Relaxed surfaces of YIn7CGe7O28 (P1)

Miller indices refer to the conventional cell with roughly a = 6.6 Å, b = 8.8 Å, c = 9.7 Å, alpha = 90.0°, beta = 101.8°, gamma = 90.0°. A slab's termination, or an adsorbate's site, needn't be the most stable one. Unless it was free, the lattice is the bulk crystal's, which may come from another functional.

A (10-1) slab (2 C, 14 Ge, 14 In, 56 O and 2 Y atoms), relaxed in r2SCAN with the first 39 atoms held:
88
Lattice="8.7911 0 0 0.0124 10.4799 0 0 0 26.8779" pbc="T T F"
O 7.367 5.217 11.174
Ge 4.398 9.837 11.539
O 4.363 8.094 11.645
In 6.051 6.768 11.746
In 1.601 1.513 11.802
In 7.097 1.516 11.808
In 2.692 6.75 11.791
O 8.725 2.838 11.88
Ge 4.44 3.707 11.946
Ge 0.035 8.899 11.912
Ge 8.781 4.564 11.962
O 8.721 0.147 12.121
O 4.365 5.444 12.054
O 2.961 2.989 12.5
O 7.383 8.177 12.535
O 5.879 3.016 12.671
O 1.448 8.198 12.681
O 4.569 10.381 13.192
O 0.389 4.729 13.686
O 1.499 1.271 13.93
O 5.887 6.675 13.924
O 7.331 1.384 14.098
O 2.971 6.666 14.094
Ge 0.024 0.633 14.629
O 4.405 4.256 14.587
Ge 4.467 5.987 14.658
O 8.754 9.361 14.741
In 6.168 3.005 14.808
Y 2.487 3.067 14.771
In 1.651 8.049 14.926
In 7.111 8.016 14.933
Ge 4.409 10.427 14.916
C 0.042 5.158 15.03
O 8.772 6.558 15.078
O 4.371 1.68 15.203
O 7.647 4.586 15.467
O 2.987 9.616 15.581
O 5.836 9.623 15.6
O 1.156 4.673 15.721
O 0.275 1.19 7.773
O 5.663 4.294 7.89
O 1.526 9.058 7.914
O 7.343 9.064 8.022
O 4.626 1.439 8.162
O 2.875 3.607 8.281
O 0.017 6.582 8.274
Y 2.539 0.313 8.482
Ge 0.065 8.342 8.506
Ge 4.527 3.206 8.59
In 6.179 0.098 8.692
O 4.38 9.211 8.668
O 8.739 3.895 8.915
In 1.563 5.072 8.927
In 7.217 5.182 8.88
C 0.063 1.45 8.966
Ge 4.387 7.607 9.234
O 7.667 1.438 9.525
O 2.973 6.696 9.538
O 5.887 6.846 9.572
O 1.128 1.514 9.744
O 4.843 3.128 10.334
O 0.285 8.451 10.267
O 5.867 0.001 10.836
O 2.967 0.078 10.81
O 1.4 5.245 11.148
O 0.352 1.335 16.225
O 4.653 6.625 16.265
O 6.003 2.886 16.848
O 2.994 2.969 17.107
O 1.403 7.951 17.067
O 7.333 7.98 17.067
Ge 8.744 7.036 17.321
In 5.994 9.602 17.747
In 2.744 9.651 17.747
O 4.382 0.55 17.825
Ge 4.544 2.331 17.764
In 1.588 4.302 17.888
Ge 0.031 1.2 17.969
Ge 4.41 6.507 18.021
O 8.688 5.604 18.232
O 4.348 8.326 18.316
O 7.352 0.422 18.425
O 8.757 2.945 18.449
In 6.824 4.091 18.385
O 2.894 5.795 18.453
O 1.393 0.361 18.657
O 5.899 5.921 18.67
O 5.138 3.058 19.225

A (10-1) slab (2 C, 14 Ge, 14 In, 56 O and 2 Y atoms), relaxed in r2SCAN with the first 36 atoms held:
88
Lattice="8.7911 0 0 0.0124 10.4799 0 0 0 27.4372" pbc="T T F"
O 2.95 3.695 11.533
O 7.322 8.893 11.537
O 4.384 1.285 12.026
Ge 4.446 3.016 12.097
Ge 0.015 8.142 12.067
In 6.147 0.034 12.246
Y 2.466 0.096 12.209
O 8.733 6.39 12.179
In 7.089 5.045 12.371
In 1.629 5.078 12.365
Ge 4.388 7.456 12.354
C 0.02 2.187 12.469
O 8.751 3.587 12.517
O 4.362 9.189 12.642
O 7.626 1.615 12.906
O 2.966 6.645 13.02
O 5.815 6.652 13.038
O 1.135 1.702 13.159
O 0.369 8.741 13.686
O 4.821 3.406 13.751
O 2.911 0.106 14.437
O 5.884 0.071 14.37
O 1.393 5.208 14.59
O 7.367 5.217 14.649
Ge 4.398 9.837 15.014
O 4.363 8.094 15.12
In 6.051 6.768 15.22
In 1.601 1.513 15.277
In 7.097 1.516 15.283
In 2.692 6.75 15.266
O 8.725 2.838 15.355
Ge 4.44 3.707 15.421
Ge 8.781 4.564 15.436
Ge 0.035 8.899 15.387
O 4.365 5.444 15.529
O 8.721 0.147 15.596
O 0.87 4.965 7.918
O 2.961 7.719 8.303
O 5.83 7.801 8.276
O 4.409 5.207 8.704
O 1.584 2.224 8.793
O 7.365 2.376 8.804
Ge 4.416 7.011 8.923
In 2.5 4.062 9.047
O 8.774 10.355 8.997
O 8.782 7.622 9.128
O 4.383 2.544 9.169
In 6.106 3.935 9.224
Ge 0.209 5.852 9.239
In 1.645 8.97 9.18
In 7.123 8.942 9.336
Ge 0.05 1.674 9.36
Ge 4.405 0.962 9.802
O 7.467 5.325 9.97
O 3.036 10.461 9.97
O 5.893 0.126 10.074
O 1.612 5.554 10.312
O 4.593 7.235 10.656
O 0.317 1.62 11.162
O 5.852 3.697 11.336
O 1.417 8.836 11.292
O 7.398 8.183 15.932
O 2.915 3.034 15.955
O 1.557 8.345 16.07
O 5.824 2.986 16.197
O 4.504 10.473 16.655
O 0.44 4.904 17.052
O 5.846 6.485 17.339
O 7.306 1.364 17.547
O 1.36 1.499 17.547
O 2.841 6.514 17.635
Ge 8.758 0.473 17.723
Y 1.921 3.702 18.011
In 2.044 8.371 18.149
In 5.902 2.898 18.342
O 4.138 4.226 18.312
Ge 4.436 5.97 18.298
O 0.22 9.379 18.361
Ge 4.759 10.307 18.431
O 6.266 9.513 18.818
In 6.663 7.551 18.977
O 4.714 1.452 19.055
O 3.359 9.502 19.082
O 7.003 4.462 19.185
C 8.171 4.973 19.401
O 8.272 6.275 19.48
O 0.415 4.258 19.592
O 4.882 6.735 19.775

A (110) slab (2 C, 14 Ge, 14 In, 56 O and 2 Y atoms), relaxed in r2SCAN with the first 35 atoms held:
88
Lattice="9.6342 0 0 -1.4582 10.9566 0 0 0 24.9108" pbc="T T F"
O 7.534 9.695 10.311
Ge 9.05 3.249 11.02
Ge 4.259 3.262 10.959
Ge 3.488 8.705 10.966
C 8.253 8.756 11.036
Y 6.783 5.893 11.29
In 2.367 0.204 11.378
In 7.426 0.236 11.426
In 1.886 5.717 11.403
O -0.321 9.352 11.733
O 3.202 2.139 11.837
O 0.702 4.011 11.915
O 2.459 7.672 11.94
O 7.441 8.005 11.892
O 4.703 9.526 11.908
O 8.056 2.177 11.988
O 5.43 4.067 11.993
O 5.888 1.07 12.929
O 7.824 4.717 12.922
O 2.076 10.259 12.918
O 3.024 4.815 12.989
O 0.377 6.538 12.965
O 5.395 6.582 12.952
O 1.074 1.111 13.051
O 6.952 10.419 13.111
In 1.926 3.013 13.397
In 0.935 8.503 13.387
In 5.966 8.551 13.396
In 6.708 2.94 13.488
Ge 4.449 5.391 13.819
Ge 3.511 10.805 13.772
Ge -0.506 5.35 13.872
Ge 0.07 0.103 14.061
O 4.445 9.537 14.541
O 0.489 4.128 14.611
O 0.014 0.499 7.536
O 4.89 0.556 7.495
O 3.851 6.184 7.455
O 6.849 2.824 7.632
O -0.788 6.2 7.63
O 5.83 8.445 7.674
O 1.476 3.144 7.754
O 0.741 8.686 7.911
In 7.604 4.651 8.165
In 2.533 4.837 8.266
In 6.922 10.047 8.333
In 1.97 10.295 8.262
Ge 5.033 7.068 8.403
Ge 5.949 1.569 8.463
Ge 0.907 1.661 8.499
Ge 0.085 7.278 8.706
O 6.156 5.872 9.069
O 7.02 0.407 9.326
O 2.198 0.71 9.275
O 1.336 6.199 9.386
O 5.036 2.3 9.753
O -0.045 2.002 9.925
O 4.325 7.562 9.95
O -0.953 7.674 10.126
O 3.263 4.492 10.184
O 8.182 4.48 10.16
O 2.513 9.941 10.218
O 5.3 4.079 14.623
O -0.446 9.713 14.654
O 8.48 6.349 15.133
O 9.281 1.396 15.175
O 3.873 6.349 15.164
O 4.612 0.57 15.353
O 1.516 8.041 15.421
O 2.431 2.57 15.511
O 7.361 2.631 15.531
O 6.407 8.227 15.58
C 8.329 1.697 16.189
Ge 2.673 6.941 16.296
Ge 3.515 1.473 16.404
Ge 7.491 7.047 16.387
O 7.701 0.616 16.648
In 0.935 3.749 16.565
In 5.969 3.847 16.618
In 0.315 9.353 16.6
Y 4.994 9.652 16.582
O 1.827 5.573 17.029
O 2.594 0.196 17.195
O 8.998 2.468 17.152
O 6.668 5.703 17.171
O 3.528 8.162 17.221
O 4.555 2.524 17.354
O 8.514 8.099 17.371

A (1-10) slab (2 C, 14 Ge, 14 In, 56 O and 2 Y atoms), relaxed in r2SCAN with the first 33 atoms held:
88
Lattice="9.6342 0 0 1.4742 10.9883 0 0 0 25.0912" pbc="T T F"
O 0.747 5.065 10.682
Ge 0.89 0.612 11.127
Ge 5.733 0.674 11.123
Ge 6.428 6.152 11.091
C 1.559 6.098 11.16
In 9.657 9.146 11.532
In 3.875 3.773 11.584
In 8.907 3.778 11.633
In 4.874 9.254 11.576
O 2.62 5.6 11.929
O 10.475 7.061 11.854
O 4.685 1.809 11.982
O 9.619 1.808 11.997
O 5.477 7.29 11.981
O 7.644 5.481 12.145
O 3.65 10.958 12.112
O 8.378 10.9 12.188
O 7.385 2.959 12.903
O 3.437 8.406 12.989
O 8.355 8.354 13.036
O 5.016 4.721 13.135
O 10.772 10.193 13.075
O 2.583 2.879 13.182
O 5.972 10.157 13.188
O 9.892 4.581 13.343
In 3.36 0.945 13.603
In 8.908 6.416 13.607
In 3.849 6.453 13.562
Y 8.257 1.103 13.74
Ge 6.452 4.057 13.901
Ge 2.442 9.461 13.952
Ge 7.397 9.524 13.975
Ge 1.552 3.851 14.227
O 6.951 8.863 7.59
O 1.657 3.361 7.651
O 6.405 3.385 7.74
O 3.418 0.896 7.753
O 8.997 6.654 7.789
O 2.108 8.69 7.839
O 8.299 1.037 7.881
O 3.92 6.318 7.975
In 5.567 10.092 8.403
In 4.94 4.597 8.492
Y 10.126 4.976 8.509
Ge 8.005 7.84 8.54
In 10.489 10.205 8.463
Ge 2.528 2.175 8.55
Ge 7.492 2.379 8.688
Ge 3.112 7.631 8.812
O 3.594 3.252 9.52
O 8.615 3.537 9.48
O 9.008 8.997 9.483
O 1.44 1.324 9.64
O 4.254 8.782 9.557
O 6.988 6.932 9.656
O 1.992 6.647 9.862
O 6.571 1.652 9.986
O 6.244 10.403 10.369
O 5.448 4.833 10.493
O 1.472 10.254 10.456
O 7.35 5.297 14.729
O 3.317 10.742 14.744
O 2.522 5.144 14.877
O 8.302 10.739 14.855
O 0.753 2.509 15.083
O 6.079 2.854 15.146
O 1.835 8.263 15.071
O 6.905 8.384 15.218
O 4.534 6.815 15.592
O 3.793 1.352 15.695
O 9.409 6.665 15.756
O 8.687 1.427 15.989
C 9.742 2.292 16.389
Ge 5.742 7.867 16.415
Ge 5.032 2.378 16.481
Ge 10.562 7.811 16.511
In 2.398 0.099 16.686
In 8.075 5.29 16.654
In 3.34 5.509 16.767
O 9.318 3.495 16.938
In 8.863 10.983 16.86
O 4.916 9.286 17.101
O 0.986 1.637 17.237
O 4.324 3.781 17.248
O 9.869 9.234 17.267
O 6.635 6.67 17.399
O 5.936 1.29 17.518
O 1.958 6.821 17.53

A (-111) slab (3 C, 21 Ge, 21 In, 84 O and 3 Y atoms), relaxed in r2SCAN with the first 48 atoms held:
132
Lattice="10.4799 0 0 -2.9813 10.6783 0 0 0 29.5844" pbc="T T F"
In 2.098 9.259 11.996
Ge 6.861 5.482 12.619
Ge 8.142 0.084 12.665
O 0.042 3.614 12.711
O 5.118 5.45 12.726
O 6.39 0.079 12.798
Ge 0.731 5.212 12.927
O -1.277 9.215 12.929
O 7.608 7.025 12.978
C -0.794 10.525 12.989
O 8.891 1.608 13.067
O 2.468 5.214 13.06
O 0.606 10.549 13.064
O 3.701 2.903 13.742
In 3.772 6.745 13.79
O 5.76 9.556 13.801
In 5.043 1.325 13.884
O 7.405 4.408 13.886
O 1.614 0.577 14.019
O 2.228 8.197 13.965
O 0.012 6.118 14.22
In 0.031 2.168 14.31
In -1.467 7.633 14.412
O 1.28 3.748 15.126
O 6.648 2.001 15.156
Ge 3.011 3.659 15.151
O 5.219 7.269 15.228
Ge 7.451 3.565 15.399
Ge 5.917 8.87 15.392
O -0.143 8.965 15.419
O 3.688 5.212 15.531
Ge 1.582 8.875 15.456
O 7.646 8.83 15.619
O 2.234 10.487 15.606
O 9.184 3.426 15.652
O 0.068 1.184 16.211
O -1.708 6.514 16.224
O 3.401 2.414 16.303
In -1.468 10.348 16.279
Y 0.089 5.226 16.361
O 1.748 7.571 16.653
O 5.194 9.708 16.721
In 6.765 0.573 16.823
O 6.638 4.361 16.751
In 5.069 5.833 16.965
Ge 9.832 2.056 17.589
Ge 8.132 7.335 17.634
O 3.013 0.188 17.68
O -0.734 8.945 7.519
O 3.389 4.148 7.626
O 2.115 9.655 7.562
O 7.413 7.106 7.702
O 0.328 3.443 7.822
O 4.864 10.328 8.039
O 8.907 2.359 8.06
O 6.327 4.588 8.091
C -0.829 3.318 8.348
Ge -2.159 8.418 8.262
Ge 4.803 4.078 8.568
Ge 3.468 9.551 8.587
In 0.496 10.109 8.642
In 1.796 4.51 8.795
O 1.123 6.398 8.896
O 2.413 1.061 9.097
O 3.789 7.889 9.074
O 4.984 2.417 9.165
In 7.561 5.694 9.236
In 9.119 0.538 9.291
O 9.287 4.224 9.276
O 7.617 9.647 9.313
O -1.543 7.391 9.879
O 4.169 5.218 10.063
Ge 0.205 7.098 10.141
O 2.692 10.528 10.103
Ge 5.926 1.622 10.392
O -0.088 1.821 10.376
Ge 4.494 7.009 10.391
Ge 1.644 1.638 10.501
O 7.648 1.755 10.509
O 0.74 8.739 10.483
O 6.228 7.06 10.558
O 2.194 3.326 10.671
O 7.537 4.702 11.204
O 5.798 10.046 11.216
In 8.989 3.158 11.332
Y 7.578 8.749 11.387
O 0.131 6.045 11.52
O 1.704 0.349 11.733
O 5.176 2.276 11.832
O 3.608 7.651 11.789
In 3.842 3.941 11.868
O 8.083 2.082 17.651
O 6.341 7.37 17.717
Ge 3.71 1.786 17.881
O 1.729 5.746 17.865
C 2.196 7.053 17.877
O 5.428 1.882 18
O 0.084 3.588 17.983
O 3.62 7.061 17.975
O -1.537 8.833 18.027
O 3.441 10.179 18.534
In 4.839 8.687 18.683
In 6.752 3.236 18.899
O 1.684 7.828 18.854
O 10.003 0.99 19.048
O 2.887 2.687 19.121
O 5.391 4.799 19.239
O 8.232 6.397 19.176
In 0.127 9.384 19.401
In 1.441 4.239 19.529
O 6.627 8.944 19.925
Ge 6.146 0.052 20.205
O 8.4 3.927 20.216
O 4.421 0.385 20.304
Ge 7.481 10.457 20.312
O 7.103 1.535 20.431
O 2.86 5.533 20.514
Ge -1.382 5.556 20.518
O 0.291 5.685 20.45
O -1.295 10.545 20.487
Ge 4.483 4.898 20.791
O 3.681 9.089 20.775
In 9.269 2.212 20.92
In 6.781 7.136 20.893
In 2.129 7.435 20.895
O 0.857 2.791 21.009
Y 2.845 1.793 21.142
O 0.498 8.501 21.228
O 4.268 3.379 21.569
O 5.123 6.312 21.611
O 9.664 0.396 21.723
O 8.304 6.277 21.875
